Relaxed point defects in Si2GeCu6S9 (P1)

Each is one defect in a periodic cell, named by the atoms that it adds and removes. Nearby atoms may have rearranged, and its site needn't be the most stable one. Unless it was free, the lattice is the bulk crystal's, which may come from another functional.

One S vacancy (Cu18Ge3S26Si6, charge -2), loosely relaxed in r2SCAN:
53
Lattice="3.2265 -1.8633 9.047 -9.5717 5.4749 -0.0609 -0.0514 -11.039 0.0456" pbc="T T T"
Cu -6.357 3.562 -0.006
Si -0.119 -10.947 0.077
Cu -0.028 -7.399 0.14
Cu -3.152 -1.803 0.122
Cu -3.21 1.752 0.078
S -6.435 -0.437 1.843
S -3.02 -5.565 2.115
S -0.036 -10.864 2.219
S -6.496 -7.142 2.246
S 0.102 -3.617 2.271
S -3.445 1.752 2.307
S -0.112 -7.367 2.385
S -3.36 -1.919 2.372
Ge -8.045 -3.41 2.711
Ge -2.004 -3.586 2.885
Cu -5.643 -2.24 2.916
Cu -8.492 -0.073 2.934
Cu -2.239 -0.026 3.002
Cu -2.296 -7.57 3.147
Cu 1.016 -1.689 3.052
Ge -5.697 1.797 3.109
Cu -4.865 -6.027 3.158
S -5.487 -1.898 5.17
S 1.105 -9.127 5.289
S -5.256 -5.649 5.325
S 1.17 -5.531 5.324
S -2.056 -3.66 5.26
S 0.984 -1.851 5.348
S -2.028 -0.07 5.284
S -2.24 -7.332 5.434
S -5.158 1.916 5.641
Cu -4.242 -3.692 5.892
Si -1.033 -1.809 5.927
Si 2.08 -7.335 5.953
Cu -7.421 -5.583 6.033
Cu -4.186 -0.194 5.993
Cu -1.039 -9.203 6.098
Si -4.242 -7.341 6.147
Cu -0.969 -5.559 6.108
Cu 2.163 -3.652 6.201
S -4.304 -3.71 8.13
S -1.143 -1.941 8.144
S 2.063 -7.384 8.204
S -4.167 -0.177 8.275
S 2.104 -11.102 8.373
S -1.001 -9.145 8.378
S -4.316 -7.349 8.394
S -0.97 -5.564 8.413
S 2.235 -3.569 8.484
Cu -3.145 -5.495 8.813
Si -3.273 -2.016 8.832
Si -0.031 -7.387 8.953
Cu -6.311 -0.122 9.001

One Cu vacancy (Cu17Ge3S27Si6, charge -1), relaxed in r2SCAN:
53
Lattice="3.2265 -1.8633 9.047 -9.5717 5.4749 -0.0609 -0.0514 -11.039 0.0456" pbc="T T T"
Cu -3.224 -1.93 0.017
Cu -9.558 1.735 -0.042
Cu -6.357 3.633 0.012
Cu -0.014 -7.385 0.088
S -6.36 -0.033 2.118
S 0.01 -11.048 2.185
S -3.153 -5.536 2.16
S -6.385 -3.768 2.224
S -3.168 1.769 2.236
S -0.082 -7.362 2.345
S 0.004 -3.752 2.278
S -3.25 -1.84 2.276
S -6.42 3.663 2.274
Ge -8.473 -3.646 2.906
Ge -2.086 -3.602 2.949
Ge -5.26 1.886 2.895
Cu -5.278 -5.608 3.034
Cu -2.066 -0.089 3.02
Cu -5.372 -1.941 3.072
Cu 1.021 -1.923 3.102
Cu -8.474 -0.135 3.057
Cu -2.205 -7.459 3.165
S 1.078 -9.159 5.338
S -5.282 -5.609 5.321
S -2.094 -3.637 5.284
S -5.447 -1.907 5.346
S -2.046 -0.024 5.302
S -5.318 1.838 5.266
S -2.274 -7.325 5.421
S 1.054 -5.601 5.382
S 0.928 -1.851 5.373
Si -4.274 -7.366 5.941
Si -1.108 -1.809 5.926
Si 2.093 -7.285 5.985
Cu -7.443 -5.624 6.016
Cu -4.22 -0.087 5.996
Cu -1.091 -9.155 6.138
Cu -4.225 -3.719 6.096
Cu 2.09 -3.718 6.125
S -4.354 -7.446 8.199
S 2.065 -7.424 8.237
S -0.984 -5.638 8.232
S -1.135 -1.908 8.184
S -4.183 -0.1 8.291
S 2.166 -11.117 8.367
S -0.992 -9.143 8.422
S -4.174 -3.65 8.376
S 2.21 -3.614 8.399
Si -3.225 -1.865 8.929
Si -0.051 -7.334 8.964
Cu -3.091 -5.648 9.01
Si 3.18 -1.842 8.953
Cu 0.067 -0.105 9.024

One Si vacancy (Cu18Ge3S27Si5, charge -4, atomic moments summing to 1.5 μB), loosely relaxed in r2SCAN:
53
Lattice="3.2265 -1.8633 9.047 -9.5717 5.4749 -0.0609 -0.0514 -11.039 0.0456" pbc="T T T"
Cu -6.374 -3.679 -0.003
Cu -3.192 -1.887 0.007
Cu -3.198 1.772 -0.007
Cu -6.359 3.593 0.036
Cu -0.078 -7.354 0.081
S -6.423 -0.217 1.906
S -0.023 -11.038 2.18
S -3.215 -5.545 2.212
S -6.435 -3.803 2.24
S 0.029 -3.726 2.25
S -0.081 -7.391 2.333
S -3.213 -1.853 2.272
S -3.239 1.776 2.253
S -6.405 3.61 2.289
Ge -2.061 -3.636 2.888
Cu -5.331 -1.969 3.038
Cu -8.492 -0.097 3.026
Cu -2.112 -0.044 3.027
Ge -5.373 1.702 3.029
Cu -2.212 -7.465 3.148
Cu -5.336 -5.637 3.065
Ge -8.493 -3.652 3.058
Cu 1.023 -1.875 3.059
S -5.492 -1.787 5.212
S 1.081 -9.21 5.29
S 1.266 -5.506 5.276
S -2.072 -3.669 5.279
S 0.952 -1.855 5.348
S -2.031 -0.053 5.312
S -2.231 -7.324 5.437
S -5.241 -5.57 5.355
S -5.181 1.94 5.516
Cu -4.257 -3.493 5.913
Si -1.059 -1.809 5.926
Cu -7.44 -5.598 5.971
Cu -0.817 -5.524 5.996
Cu -4.211 -0.183 5.963
Cu -1.012 -9.185 6.129
Si -4.25 -7.299 6.057
Cu 2.133 -3.68 6.102
S -1.155 -1.925 8.149
S -4.247 -3.687 8.205
S -4.329 -7.382 8.303
S 2.009 -7.423 8.28
S -0.996 -5.639 8.339
S -4.202 -0.117 8.273
S 2.137 -11.127 8.351
S -1.014 -9.124 8.425
S 2.234 -3.598 8.403
Si -3.301 -1.932 8.848
Si 3.115 -12.859 9.029
Si 0.068 -7.38 8.995
Cu 3.195 -5.651 9.039

One Si vacancy (Cu18Ge3S27Si5, charge -2), loosely relaxed in r2SCAN:
53
Lattice="3.2265 -1.8633 9.047 -9.5717 5.4749 -0.0609 -0.0514 -11.039 0.0456" pbc="T T T"
Cu -3.184 -1.903 0.03
Cu -6.353 3.624 0.02
Cu -0.069 -7.342 0.087
S -6.363 -0.041 2.081
S 0.004 -11.044 2.159
S -3.213 -5.555 2.205
S -6.433 -3.78 2.218
S -3.163 1.765 2.239
S -0.044 -7.366 2.338
S 0.006 -3.747 2.262
S -3.224 -1.864 2.29
S -6.426 3.659 2.285
Ge -2.091 -3.662 2.912
Ge -5.262 1.877 2.892
Ge -8.489 -3.658 3.05
Cu -2.058 -0.09 3.027
Cu -2.168 -7.446 3.123
Cu -5.338 -5.588 3.07
Cu -5.346 -1.938 3.059
Cu 0.987 -1.89 3.065
Cu 1.068 -5.544 3.168
S -5.529 -1.818 5.232
S 1.058 -9.232 5.283
S 1.264 -5.561 5.331
S -2.115 -3.696 5.321
S -2.059 -0.085 5.318
S -5.246 1.874 5.272
S -2.246 -7.372 5.407
S -5.263 -5.557 5.353
S 0.93 -1.893 5.355
Cu -4.266 -0.2 5.946
Si -4.275 -7.319 5.962
Cu -7.484 -5.63 5.955
Cu -0.849 -5.55 5.979
Cu -4.289 -3.479 6.047
Si -1.085 -1.836 5.963
Cu -1.033 -9.224 6.125
Cu 2.11 -3.705 6.089
S -4.349 -7.438 8.205
S -1.126 -1.911 8.197
S 2.17 -11.115 8.34
S 2.019 -7.425 8.268
S -0.989 -5.642 8.329
S -4.196 -3.629 8.348
S -4.201 -0.087 8.283
S -1.008 -9.135 8.425
S 2.23 -3.612 8.379
Si -3.245 -1.85 8.919
Si 0.075 -7.384 8.974
Cu 3.191 -5.654 9.049
Cu -3.142 -5.625 9.017
Si 3.167 -1.83 8.954
Cu 0.074 -0.074 9.016

One Si vacancy (Cu18Ge3S27Si5, charge -3, atomic moments summing to 0.8 μB), loosely relaxed in r2SCAN:
53
Lattice="3.2265 -1.8633 9.047 -9.5717 5.4749 -0.0609 -0.0514 -11.039 0.0456" pbc="T T T"
Cu -3.178 -1.896 0.004
Cu -6.359 3.626 0.026
Cu -0.079 -7.338 0.082
S -0.002 -11.045 2.147
S -6.36 -0.063 2.09
S -3.211 -5.538 2.213
S -6.429 -3.763 2.22
S -3.171 1.768 2.238
S -0.057 -7.383 2.33
S 0.013 -3.746 2.255
S -3.23 -1.869 2.268
S -6.422 3.656 2.29
Ge -2.073 -3.639 2.914
Ge -5.273 1.856 2.901
Cu -2.07 -0.097 3.021
Cu -2.176 -7.446 3.131
Cu -5.341 -5.583 3.069
Cu 1.079 -5.582 3.133
Ge -8.488 -3.66 3.055
Cu -5.33 -1.957 3.117
Cu 0.991 -1.896 3.071
S 1.065 -9.227 5.285
S 1.224 -5.557 5.316
S -2.1 -3.679 5.315
S -5.524 -1.834 5.29
S -2.057 -0.072 5.31
S -5.249 1.854 5.274
S -2.242 -7.363 5.412
S -5.249 -5.567 5.35
S 0.936 -1.865 5.354
Si -4.274 -7.335 5.944
Si -1.077 -1.818 5.939
Cu -7.453 -5.613 5.962
Cu -0.859 -5.527 6.018
Cu -4.267 -3.504 6.027
Cu -4.247 -0.202 5.982
Cu -1.025 -9.22 6.132
Cu 2.113 -3.711 6.058
S -4.356 -7.44 8.195
S -1.133 -1.904 8.183
S 2.169 -11.116 8.338
S 2.009 -7.423 8.264
S -1.004 -5.643 8.344
S -4.201 -3.622 8.343
S 2.233 -3.615 8.35
S -4.2 -0.088 8.296
S -1.012 -9.127 8.429
Si -3.247 -1.854 8.928
Si 3.16 -1.838 8.947
Si 0.073 -7.377 8.987
Cu 3.185 -5.653 9.043
Cu -3.159 -5.615 9.018
Cu 0.071 -0.077 9.013

One Si vacancy (Cu18Ge3S27Si5, charge -5, atomic moments summing to 0.8 μB), loosely relaxed in r2SCAN:
53
Lattice="3.2265 -1.8633 9.047 -9.5717 5.4749 -0.0609 -0.0514 -11.039 0.0456" pbc="T T T"
Cu -6.363 -3.631 0.017
Cu -3.195 -1.879 0.011
Cu -3.212 1.755 0.05
Cu -6.357 3.578 0.029
Cu -0.077 -7.357 0.08
S -6.433 -0.346 1.788
S -0.047 -11.006 2.186
S -3.212 -5.545 2.2
S 0.073 -3.703 2.243
S -0.097 -7.389 2.339
S -6.426 -3.795 2.261
S -3.2 -1.855 2.276
S -3.345 1.755 2.298
S -6.414 3.625 2.268
Ge -2.027 -3.636 2.865
Cu -5.316 -5.646 3.038
Cu 1.037 -1.828 3.043
Cu -8.45 -0.087 3.001
Cu -2.136 -0.01 3.016
Cu -2.25 -7.502 3.128
Ge -8.487 -3.639 3.054
Cu -5.309 -1.969 3.073
Ge -5.574 1.577 3.187
S -5.494 -1.777 5.237
S 1.086 -9.202 5.286
S -5.241 -5.593 5.336
S 1.283 -5.489 5.261
S -2.061 -3.666 5.256
S 0.969 -1.85 5.336
S -2.011 -0.041 5.303
S -2.225 -7.286 5.437
S -5.119 1.982 5.702
Cu -4.254 -3.526 5.83
Si -1.046 -1.805 5.905
Cu -4.19 -0.168 5.927
Cu -7.431 -5.587 5.977
Cu -0.799 -5.512 5.976
Cu -1.01 -9.15 6.116
Si -4.226 -7.275 6.134
Cu 2.154 -3.668 6.107
S -4.279 -3.731 8.11
S -1.16 -1.938 8.116
S 2.006 -7.415 8.286
S -0.989 -5.633 8.336
S -4.183 -0.145 8.257
S 2.116 -11.127 8.355
S -1.013 -9.136 8.411
S -4.315 -7.325 8.379
S 2.237 -3.588 8.425
Si -3.323 -1.994 8.793
Si 3.118 -12.844 9.043
Si 0.057 -7.39 8.99
Cu -6.353 -0.175 8.971

One Si vacancy (Cu18Ge3S27Si5, charge -1, atomic moments summing to 0.9 μB), relaxed in r2SCAN:
53
Lattice="3.2265 -1.8633 9.047 -9.5717 5.4749 -0.0609 -0.0514 -11.039 0.0456" pbc="T T T"
Cu -3.179 -1.902 0.031
Cu -6.351 3.614 0.014
Cu -0.09 -7.343 0.099
S -6.359 -0.024 2.079
S 0.011 -11.04 2.158
S -3.214 -5.555 2.208
S -6.42 -3.76 2.232
S -3.155 1.768 2.235
S -0.033 -7.362 2.346
S 0.003 -3.738 2.259
S -3.213 -1.858 2.287
S -6.426 3.662 2.275
Ge -2.102 -3.666 2.917
Ge -5.252 1.89 2.888
Cu -2.055 -0.081 3.028
Cu -2.157 -7.452 3.119
Cu -5.351 -5.58 3.065
Ge -8.483 -3.665 3.061
Cu -5.333 -1.924 3.057
Cu 0.992 -1.897 3.07
Cu 1.043 -5.526 3.172
S -5.551 -1.836 5.233
S 1.057 -9.237 5.292
S -5.268 -5.559 5.346
S 1.247 -5.58 5.332
S -2.117 -3.704 5.321
S -2.055 -0.089 5.312
S -5.246 1.87 5.265
S -2.249 -7.375 5.398
S 0.937 -1.892 5.354
Cu -4.258 -0.239 5.932
Cu 2.086 -11.111 6.033
Si -4.278 -7.319 5.962
Cu -0.861 -5.58 5.996
Si -1.089 -1.843 5.963
Cu -1.04 -9.217 6.119
Cu 2.097 -3.714 6.074
Cu -4.302 -3.477 6.057
S -4.34 -7.438 8.207
S -1.126 -1.91 8.197
S 2.172 -11.111 8.349
S 2.035 -7.414 8.281
S -0.987 -5.637 8.334
S -4.199 -3.629 8.348
S -4.208 -0.086 8.262
S -1 -9.132 8.418
S 2.233 -3.609 8.364
Si -3.242 -1.848 8.912
Si 3.129 -12.87 9.001
Si 0.077 -7.384 8.978
Cu -3.141 -5.618 9.025
Cu 0.073 -0.074 9.011
Cu 3.196 -5.639 9.051

One Ge vacancy (Cu18Ge2S27Si6, charge -4), loosely relaxed in r2SCAN:
53
Lattice="3.2265 -1.8633 9.047 -9.5717 5.4749 -0.0609 -0.0514 -11.039 0.0456" pbc="T T T"
Si -0.091 -0.014 0.026
Cu -9.573 1.763 -0.016
Cu -3.136 1.769 0.026
Cu -6.349 -3.777 0.146
Cu -3.186 -1.88 0.06
Cu -6.374 3.636 0.07
Cu -0.064 -7.407 0.163
S 0.034 -11.001 2.129
S -3.145 -5.509 2.139
S -6.402 -0.16 2.072
S -3.172 -9.196 2.329
S -6.609 -3.875 2.315
S 0.058 -3.725 2.303
S -3.272 -1.811 2.321
S -0.052 -7.504 2.358
S -6.429 -7.345 2.374
Ge -5.258 1.844 2.846
Cu -5.252 -5.483 2.907
Ge -2.051 -3.569 2.868
Cu -8.518 -0.248 2.872
Cu -5.404 -2.192 3.011
Cu 1.009 -1.818 3.019
Cu -2.016 -0.043 2.956
Cu -2.086 -7.358 3.099
S -5.253 -5.615 5.28
S 1.135 -5.596 5.291
S -2.095 -3.637 5.283
S -5.472 -1.845 5.32
S 0.944 -1.831 5.344
S -2.028 -0.043 5.298
S -5.252 1.857 5.282
S 1.107 -9.135 5.352
S -2.284 -7.387 5.394
Si -1.062 -1.799 5.945
Si 2.048 -7.408 5.973
Si -4.299 -7.345 6.012
Cu -7.409 -5.564 6.013
Cu -1.01 -5.584 6.04
Cu -4.28 -3.678 6.049
Cu -4.198 -0.096 6.027
Cu 2.126 -3.695 6.057
Cu -1.006 -9.185 6.155
S -4.363 -7.435 8.225
S -1.142 -1.891 8.198
S 2.162 -11.163 8.342
S 2.067 -7.387 8.251
S -1.019 -5.607 8.328
S -4.218 -3.681 8.318
S 2.2 -3.642 8.328
S -4.174 -0.111 8.322
S -1.007 -9.122 8.441
Si -3.273 -1.93 8.943
Si -0.014 -7.348 8.978

One Ge vacancy (Cu18Ge2S27Si6, charge -3, atomic moments summing to 0.8 μB), loosely relaxed in r2SCAN:
53
Lattice="3.2265 -1.8633 9.047 -9.5717 5.4749 -0.0609 -0.0514 -11.039 0.0456" pbc="T T T"
Si -0.092 -0.014 0.025
Cu -9.574 1.761 -0.026
Cu -3.133 1.764 0.002
Cu -6.373 3.641 0.044
Cu -6.373 -3.749 0.103
Cu -3.177 -1.894 0.061
Cu -0.053 -7.406 0.156
S 0.037 -10.987 2.13
S -6.347 -0.088 2.103
S -3.174 -5.541 2.177
S -3.19 -9.245 2.308
S -0.026 -7.431 2.343
S -6.581 -3.828 2.276
S 0.046 -3.732 2.296
S -3.265 -1.849 2.326
S -6.46 -7.357 2.35
Ge -2.054 -3.599 2.902
Cu -8.489 -0.198 2.913
Ge -5.251 1.879 2.858
Cu -5.299 -5.491 2.953
Cu -5.419 -2.147 3.023
Cu 0.982 -1.819 3.028
Cu -2.014 -0.076 2.963
Cu -2.091 -7.391 3.058
S 1.102 -9.129 5.327
S -5.261 -5.606 5.294
S 1.139 -5.596 5.315
S -2.093 -3.655 5.298
S -5.471 -1.859 5.327
S 0.949 -1.83 5.346
S -2.032 -0.054 5.3
S -5.268 1.85 5.26
S -2.285 -7.403 5.375
Si -1.058 -1.804 5.944
Si 2.047 -7.416 5.974
Si -4.298 -7.348 5.992
Cu -7.427 -5.551 6.011
Cu -1.011 -5.608 6.045
Cu -4.201 -0.101 6.015
Cu -1.006 -9.2 6.148
Cu -4.273 -3.679 6.074
Cu 2.127 -3.687 6.068
S -4.372 -7.448 8.202
S -1.131 -1.902 8.199
S 2.171 -11.157 8.343
S 2.066 -7.399 8.262
S -1.02 -5.626 8.338
S -4.196 -3.657 8.343
S 2.204 -3.642 8.334
S -4.174 -0.104 8.313
S -1.005 -9.136 8.434
Si -3.244 -1.895 8.943
Si -0.018 -7.369 8.981

One interstitial S atom (Cu18Ge3S28Si6, charge -2), loosely relaxed in r2SCAN:
55
Lattice="3.2265 -1.8633 9.047 -9.5717 5.4749 -0.0609 -0.0514 -11.039 0.0456" pbc="T T T"
Cu -6.423 3.582 0.041
Si -3.606 -5.36 0.126
Cu -6.664 -3.583 0.103
Cu -9.322 -2.178 0.133
Cu -3.273 1.808 0.062
Cu -9.151 2.341 0.252
S -6.503 -0.304 1.74
S -0.059 -11.007 2.245
S -3.141 -1.832 2.227
S -3.378 -5.529 2.313
S -6.49 -3.841 2.304
S -3.374 1.75 2.289
S -6.426 3.546 2.276
S -0.195 -7.337 2.366
S 0.102 -3.736 2.405
Cu -5.319 -1.982 2.689
Ge -2.05 -3.645 2.872
Ge 0.999 -9.09 2.981
Cu -8.446 -0.175 3.033
Cu -2.157 0.011 3.015
Cu -2.371 -7.492 3.142
Cu -5.458 -5.725 3.139
Cu 1.057 -1.818 3.09
Ge -5.55 1.526 3.193
S -5.302 -1.8 4.944
S -2.016 -3.636 5.239
S 1.083 -9.141 5.31
S -1.97 0.006 5.278
S -2.276 -7.278 5.424
S -5.314 -5.589 5.394
S 1.218 -5.599 5.381
S 0.995 -1.855 5.386
Cu -4.221 -3.629 5.747
Si -7.243 -1.892 5.736
S -5.161 1.999 5.667
Si -1.033 -1.776 5.911
Cu -4.154 -0.095 5.894
Cu 2.097 -11.068 6.133
Cu -0.964 -5.55 6.139
Cu -1.078 -9.099 6.161
Si -4.27 -7.265 6.164
Cu 2.174 -3.675 6.197
S 2.697 -7.777 7.881
S -4.184 -3.695 7.999
S -1.138 -1.868 8.12
S -4.142 -0.115 8.156
S 2.072 -11.071 8.424
S -1.031 -9.06 8.429
S -4.352 -7.342 8.401
S -1.34 -5.481 8.419
S 2.226 -3.483 8.481
S 1.438 -6.357 8.592
Si -3.294 -1.951 8.747
Cu -0.032 -3.709 9.003
Si 3.11 -12.756 9.08

One interstitial S atom (Cu18Ge3S28Si6, charge -3, atomic moments summing to 0.7 μB), loosely relaxed in r2SCAN:
55
Lattice="3.2265 -1.8633 9.047 -9.5717 5.4749 -0.0609 -0.0514 -11.039 0.0456" pbc="T T T"
Cu -6.386 3.576 0.009
Si -3.668 -5.441 0.061
Cu -6.66 -3.585 0.112
Cu -3.313 -9.17 0.16
Cu -9.307 -2.166 0.179
Cu -9.184 2.316 0.241
S -6.481 -0.312 1.768
S -3.543 -5.694 2.149
S -0.075 -10.994 2.238
S -3.103 -1.932 2.224
S -6.479 3.528 2.246
S -6.488 -3.822 2.311
S -3.383 1.699 2.327
S -0.209 -7.3 2.393
S 0.108 -3.706 2.403
Cu -5.271 -1.991 2.691
Ge 0.993 -9.067 2.953
Ge -2.079 -3.817 2.975
Cu -8.442 -0.127 3.018
Cu -2.166 -0.073 3.002
Cu -2.4 -7.498 3.084
Cu -5.555 -5.728 3.147
Cu 1.015 -1.784 3.126
Ge -5.581 1.541 3.191
S -5.283 -1.782 4.948
S 1.09 -9.115 5.284
S -1.956 -0.007 5.271
S -2.269 -7.223 5.37
S -5.28 -5.551 5.381
S 1.247 -5.57 5.369
S -1.951 -3.545 5.423
S 1.021 -1.801 5.419
Si -7.231 -1.871 5.718
S -5.132 2.023 5.669
Cu -4.199 -3.589 5.794
Cu -4.131 -0.075 5.902
Cu -1.094 -9.078 6.039
Si -0.998 -1.744 6.012
Si -4.247 -7.238 6.149
Cu -7.436 -5.544 6.083
Cu -0.928 -5.519 6.123
Cu -7.375 1.838 6.126
S 2.687 -7.791 7.859
S -4.182 -3.676 8.045
S -1.099 -1.823 8.214
S -4.151 -0.126 8.162
S -1.042 -9.131 8.286
S 2.091 -11.059 8.443
S -4.346 -7.34 8.394
S -1.355 -5.522 8.385
S 2.218 -3.49 8.471
S 1.398 -6.408 8.586
Si -3.267 -1.936 8.778
Cu -0.049 -3.757 9.013
Si 3.11 -12.769 9.075

One interstitial Cu atom (Cu19Ge3S27Si6, charge +1), relaxed in r2SCAN:
55
Lattice="3.2265 -1.8633 9.047 -9.5717 5.4749 -0.0609 -0.0514 -11.039 0.0456" pbc="T T T"
Cu -9.562 -1.881 0.023
Cu -6.357 -7.319 0.061
Cu -6.208 -4.446 0.083
Cu -3.348 -1.795 0.065
Cu -5.832 -2.123 0.912
S -6.325 0.017 2.032
S -3.103 -5.534 2.148
S 0.023 -0.018 2.122
S 0.062 -3.731 2.234
S -3.148 1.792 2.207
S -6.451 -7.345 2.304
S -0.053 -7.315 2.334
S -6.432 -3.89 2.273
S -3.238 -1.854 2.327
Ge -8.56 -3.654 2.907
Ge -2.01 -3.616 2.912
Ge -5.235 1.918 2.86
Cu -8.406 -0.095 2.985
Cu -2.084 -0.05 3.005
Cu -2.169 -7.454 3.121
Cu -5.157 -5.677 3.065
Cu 1.041 -1.897 3.065
Cu -5.181 -2.365 3.313
S -5.3 1.858 5.215
S 1.069 -9.165 5.333
S -5.267 -5.578 5.323
S 1.132 -5.558 5.327
S -2.064 -3.65 5.283
S 0.959 -1.837 5.331
S -2.052 -0.031 5.277
S -2.284 -7.385 5.381
S -5.426 -1.868 5.433
Si -4.314 -7.355 5.919
Si -1.059 -1.777 5.912
Si 2.092 -7.315 5.984
Cu -7.432 -5.62 6.009
Cu -1.027 -5.591 6.03
Cu -4.199 -0.019 5.991
Cu -1.081 -9.195 6.135
Cu -4.192 -3.719 6.09
Cu 2.137 -3.661 6.124
S -4.472 -7.542 8.135
S -1.155 -1.802 8.147
S 2.079 -7.388 8.223
S 2.164 -11.057 8.349
S -1.01 -5.62 8.32
S -4.223 0.064 8.257
S -0.975 -9.119 8.397
S 2.089 -3.582 8.393
S -4.166 -3.511 8.364
Si 3.084 -1.818 8.943
Si -3.261 -1.678 8.872
Si 0.008 -7.362 8.974
Cu 3.198 -5.523 9.033
Cu 0.025 -11.096 9.05

One interstitial Si atom (Cu18Ge3S27Si7, charge +4), loosely relaxed in r2SCAN:
55
Lattice="3.2265 -1.8633 9.047 -9.5717 5.4749 -0.0609 -0.0514 -11.039 0.0456" pbc="T T T"
Cu -3.169 -9.247 0.048
Cu -0.059 -7.343 0.045
Si -3.457 -5.503 0.018
Cu -6.368 -7.242 0.125
Cu -6.33 -3.992 0.086
Cu -3.114 -1.914 0.066
Si -6.138 0.025 0.082
S 0.01 -11.06 2.176
S -3.229 -5.55 2.189
S -0.01 -3.773 2.224
S -6.321 -0.007 2.229
S -3.125 1.765 2.237
S -0.099 -7.327 2.301
S -6.406 -3.719 2.284
S -3.193 -1.816 2.306
S -6.453 3.633 2.288
Ge -8.547 -3.652 2.842
Ge -2.096 -3.638 2.901
Ge -5.179 1.947 2.939
Cu -5.357 -5.616 3.036
Cu -5.292 -1.935 2.953
Cu -8.503 -0.119 2.998
Cu -2.045 -0.055 3.041
Cu -2.213 -7.427 3.094
Cu 0.978 -1.951 3.053
S 0.989 -9.22 5.277
S -5.32 -5.597 5.305
S 1.068 -5.509 5.31
S -2.081 -3.663 5.273
S -5.556 -1.9 5.339
S 0.957 -1.869 5.313
S -2.044 -0.065 5.311
S -5.287 1.866 5.279
S -2.281 -7.376 5.361
Si 1.837 -7.344 5.894
Si -1.045 -1.822 5.909
Si -4.29 -7.332 5.951
Cu -4.186 -0.07 5.971
Cu 2.09 -11.125 6.077
Cu -1.133 -9.182 6.139
Cu -1.071 -5.599 6.078
Cu -4.216 -3.775 6.061
Cu 2.134 -3.655 6.124
Si -5.231 -1.885 7.526
S 1.922 -7.46 8.165
S -4.374 -7.449 8.188
S -0.982 -1.908 8.202
S 2.18 -11.115 8.342
S -1.034 -5.564 8.349
S -1.025 -9.183 8.402
S 2.261 -3.657 8.377
S -4.09 -3.561 8.416
S -4.067 -0.129 8.357
Cu -6.354 -0.246 8.935
Si 3.165 -1.846 8.965

One interstitial Si atom (Cu18Ge3S27Si7, charge +2), loosely relaxed in r2SCAN:
55
Lattice="3.2265 -1.8633 9.047 -9.5717 5.4749 -0.0609 -0.0514 -11.039 0.0456" pbc="T T T"
Cu -6.367 3.59 0.01
Cu -0.022 -7.378 0.083
Cu -0.03 -3.783 0.069
S -3.162 -5.67 2.018
S -6.411 0.049 2.108
S 0.065 -11.058 2.179
S -6.405 -3.72 2.205
S -3.166 -1.692 2.184
S -3.142 1.768 2.209
S -0.083 -7.328 2.329
S -0.132 -3.747 2.31
S -6.463 3.624 2.262
Ge -8.552 -3.635 2.903
Cu -5.3 -1.738 2.865
Ge -5.21 1.907 2.887
Cu -5.314 -5.68 2.995
Ge -2.251 -3.63 2.977
Cu -1.968 -0.016 3.023
Cu -2.195 -7.465 3.098
Cu 1.031 -5.552 3.064
Cu 0.98 -1.98 3.11
Si -4.577 -3.683 3.915
S 1.066 -9.196 5.314
S 1.174 -5.57 5.326
S -5.444 -1.878 5.31
S -2.02 -0.088 5.294
S -5.253 1.82 5.257
S -2.25 -7.355 5.351
S -5.329 -5.66 5.389
S 0.99 -1.861 5.371
S -1.941 -3.653 5.467
Si -4.241 -7.42 5.984
Si 2.038 -7.356 5.991
Si -1.003 -1.792 6.029
Cu -4.145 -0.092 6.024
Cu 2.081 -11.1 6.127
Cu -1.098 -9.209 6.067
Cu -0.953 -5.623 6.099
Cu -7.394 1.799 6.067
Cu -4.126 -3.696 6.21
S -4.32 -7.46 8.206
S 2.059 -7.453 8.192
S -1.104 -1.865 8.246
S -1.047 -9.202 8.32
S -0.961 -5.624 8.35
S -4.24 -0.114 8.285
S 2.179 -11.106 8.386
S -4.168 -3.654 8.442
S 2.26 -3.631 8.383
Si -0.058 -7.45 8.894
Si -3.21 -1.833 8.923
Si 3.188 -1.842 8.945
Cu -3.113 -5.653 8.961
Cu 0.083 -3.713 9.007
Cu 0.081 -0.065 9.014

One interstitial Si atom (Cu18Ge3S27Si7, charge +3, atomic moments summing to 0.8 μB), loosely relaxed in r2SCAN:
55
Lattice="3.2265 -1.8633 9.047 -9.5717 5.4749 -0.0609 -0.0514 -11.039 0.0456" pbc="T T T"
Cu -3.169 -9.221 0.038
Cu -9.575 -1.856 -0.019
Cu -3.135 -1.905 0.049
Cu -6.385 -7.25 0.146
Cu -6.355 -3.97 0.071
Si -6.143 0.019 0.057
S 0.006 -11.065 2.182
S -3.239 -5.545 2.177
S -0.007 -3.773 2.238
S -6.313 -0.019 2.211
S -3.131 1.768 2.23
S -0.091 -7.325 2.301
S -6.423 -3.76 2.278
S -3.197 -1.822 2.293
S -6.457 3.628 2.309
Ge -8.549 -3.649 2.861
Ge -2.102 -3.641 2.886
Cu -5.312 -1.957 2.923
Ge -5.185 1.933 2.935
Cu -8.486 -0.122 2.999
Cu -2.047 -0.058 3.031
Cu -2.213 -7.424 3.084
Cu -5.348 -5.631 3.053
Cu 0.976 -1.952 3.079
S -5.553 -1.9 5.239
S 0.989 -9.206 5.302
S -5.304 -5.589 5.326
S 1.075 -5.518 5.316
S -2.079 -3.66 5.264
S 0.958 -1.86 5.335
S -2.058 -0.073 5.305
S -5.279 1.85 5.28
S -2.287 -7.386 5.354
Si 1.879 -7.335 5.934
Si -1.05 -1.82 5.913
Si -4.291 -7.34 5.956
Cu -4.206 -0.134 6.009
Cu 2.1 -11.106 6.082
Cu -1.142 -9.202 6.137
Cu -1.076 -5.6 6.05
Cu -4.222 -3.723 6.072
Cu 2.14 -3.659 6.124
Si -5.228 -1.929 7.521
S -4.379 -7.459 8.194
S 1.865 -7.423 8.206
S -0.97 -1.892 8.195
S -1.069 -5.555 8.326
S 2.191 -11.091 8.354
S -1.055 -9.172 8.397
S -3.989 -3.623 8.427
S 2.252 -3.642 8.38
S -4.036 -0.116 8.378
Si -0.238 -7.351 9.028
Si 3.159 -1.835 8.967
Cu -6.336 -0.195 8.958
